Relaxed structures: F-43m CuCl(110) on I-42d CuGaS2(110)

2 cells of CuCl(110) on 1 of CuGaS2(110), with [1-1-2] along [1-11]; the film is strained by −0.4% and −1.8% in the plane and +1.7% along its normal. The learned potential PET-MAD placed the film on the substrate, for up to three pairs of terminations. DFT then relaxed up to 6 Å on each side of the interface, with the rest of the substrate held and the rest of the film rigid, and the same atoms of each slab alone.

The interface (24 Cl, 36 Cu, 12 Ga and 24 S atoms), relaxed in r2SCAN+rVV10:
96
Lattice="6.4373 0 0 -2.0646 6.0972 0 0 0 57.6" pbc="T T F"
S 3.248 2.337 6.752
S -1.048 5.406 7.076
Ga 2.928 0.373 7.597
Cu 5.068 3.237 7.605
Cu 2.353 2.87 8.773
Ga 4.312 6.092 8.949
S 0.088 2.283 8.984
S 2.195 5.25 8.951
S 3.263 2.287 10.818
Ga -1.013 3.061 10.828
S -1.018 5.346 10.835
Cu 1.143 6.093 10.813
Cu 0 0 12.704
S 0.029 2.285 12.706
Ga 2.186 3.049 12.704
S 2.218 5.337 12.702
Ga 3.219 0 14.58
S 3.25 2.288 14.582
Cu -1.032 3.049 14.58
S -1.003 5.334 14.578
Ga 0 0 16.456
S 0.031 2.288 16.454
Cu 2.186 3.049 16.456
S 2.216 5.334 16.457
Cu 3.219 0 18.331
S 3.248 2.285 18.33
Ga -1.032 3.049 18.331
S -1.001 5.337 18.333
Cu 0 0 20.207
S 0.029 2.285 20.209
Ga 2.186 3.049 20.207
S 2.218 5.337 20.205
Ga 3.219 0 22.083
S 3.25 2.288 22.085
Cu -1.032 3.049 22.083
S -1.003 5.334 22.081
S 0.029 2.287 23.958
Cu 2.185 3.043 23.957
S 2.215 5.327 23.953
Ga 4.366 6.096 23.951
S 3.251 2.25 25.819
Ga 5.385 3.056 25.821
S -0.998 5.338 25.828
Cu 1.162 6.062 25.835
Cu 6.276 0.052 27.511
Ga 2.158 3.156 27.587
S 0.031 2.287 27.703
S 2.146 5.361 27.747
Cu -0.583 3.353 29.509
Cl 3.091 2.33 29.552
Cu 0.993 5.54 29.579
Cl -1.299 5.508 29.744
Cu 1.715 3.35 31.062
Cu 6.133 0.118 31.627
Cl -0.333 2.429 31.611
Cl 1.874 5.557 31.699
Cl 2.769 2.575 33.302
Cu 4.95 3.133 33.514
Cl -1.306 5.457 33.501
Cu 2.849 0.354 33.598
Cu 6.111 0.129 35.352
Cl -0.326 2.434 35.356
Cu 1.861 3.177 35.352
Cl 1.861 5.483 35.356
Cu 2.893 0.129 37.268
Cl 2.893 2.434 37.272
Cu 5.079 3.177 37.268
Cl -1.358 5.483 37.272
Cu 6.111 0.129 39.184
Cl -0.326 2.434 39.188
Cu 1.861 3.177 39.184
Cl 1.861 5.483 39.188
Cu 2.893 0.129 41.1
Cl 2.893 2.434 41.104
Cu 5.079 3.177 41.1
Cl -1.358 5.483 41.104
Cu 6.111 0.129 43.016
Cl -0.326 2.434 43.02
Cu 1.861 3.177 43.016
Cl 1.861 5.483 43.02
Cu 2.893 0.129 44.932
Cl 2.893 2.434 44.936
Cu 5.079 3.177 44.932
Cl -1.358 5.483 44.936
Cl -0.146 2.31 46.653
Cl 2.04 5.358 46.653
Cu 6.19 0.072 47.227
Cu 1.939 3.12 47.227
Cl 3.321 2.151 48.693
Cl -0.931 5.199 48.693
Cu -0.668 2.709 48.803
Cu 1.518 5.758 48.803
Cu 5.948 0.266 49.786
Cu 1.697 3.315 49.786
Cl -0.005 2.227 50.863
Cl 2.182 5.276 50.863

The strained slab of F-43m CuCl(110) alone (24 Cl and 24 Cu atoms), relaxed in r2SCAN+rVV10:
48
Lattice="6.4373 0 0 -2.0646 6.0972 0 0 0 34.56" pbc="T T F"
Cl 3.262 2.207 6.557
Cl -0.997 5.261 6.554
Cu 2.782 0.24 7.639
Cu 4.975 3.297 7.639
Cu 2.636 2.665 8.63
Cu -1.622 5.718 8.63
Cl 0.148 2.127 8.723
Cl 2.333 5.171 8.721
Cu 3.008 0.02 10.211
Cu 5.19 3.07 10.21
Cl 3.083 2.282 10.783
Cl -1.167 5.332 10.783
Cu 6.113 0.106 12.489
Cl -0.324 2.412 12.493
Cu 1.862 3.155 12.489
Cl 1.862 5.461 12.493
Cu 2.895 0.106 14.405
Cl 2.895 2.412 14.409
Cu 5.081 3.155 14.405
Cl -1.356 5.461 14.409
Cu 6.113 0.106 16.321
Cl -0.324 2.412 16.325
Cu 1.862 3.155 16.321
Cl 1.862 5.461 16.325
Cu 2.895 0.106 18.237
Cl 2.895 2.412 18.241
Cu 5.081 3.155 18.237
Cl -1.356 5.461 18.241
Cu 6.113 0.106 20.153
Cl -0.324 2.412 20.157
Cu 1.862 3.155 20.153
Cl 1.862 5.461 20.157
Cu 2.895 0.106 22.068
Cl 2.895 2.412 22.073
Cu 5.081 3.155 22.068
Cl -1.356 5.461 22.073
Cl -0.144 2.287 23.789
Cl 2.042 5.336 23.789
Cu 6.192 0.049 24.363
Cu 1.941 3.098 24.363
Cl 3.322 2.128 25.83
Cl -0.929 5.177 25.83
Cu -0.666 2.687 25.939
Cu 1.52 5.736 25.939
Cu 5.95 0.244 26.923
Cu 1.699 3.292 26.923
Cl -0.003 2.205 28
Cl 2.184 5.253 28
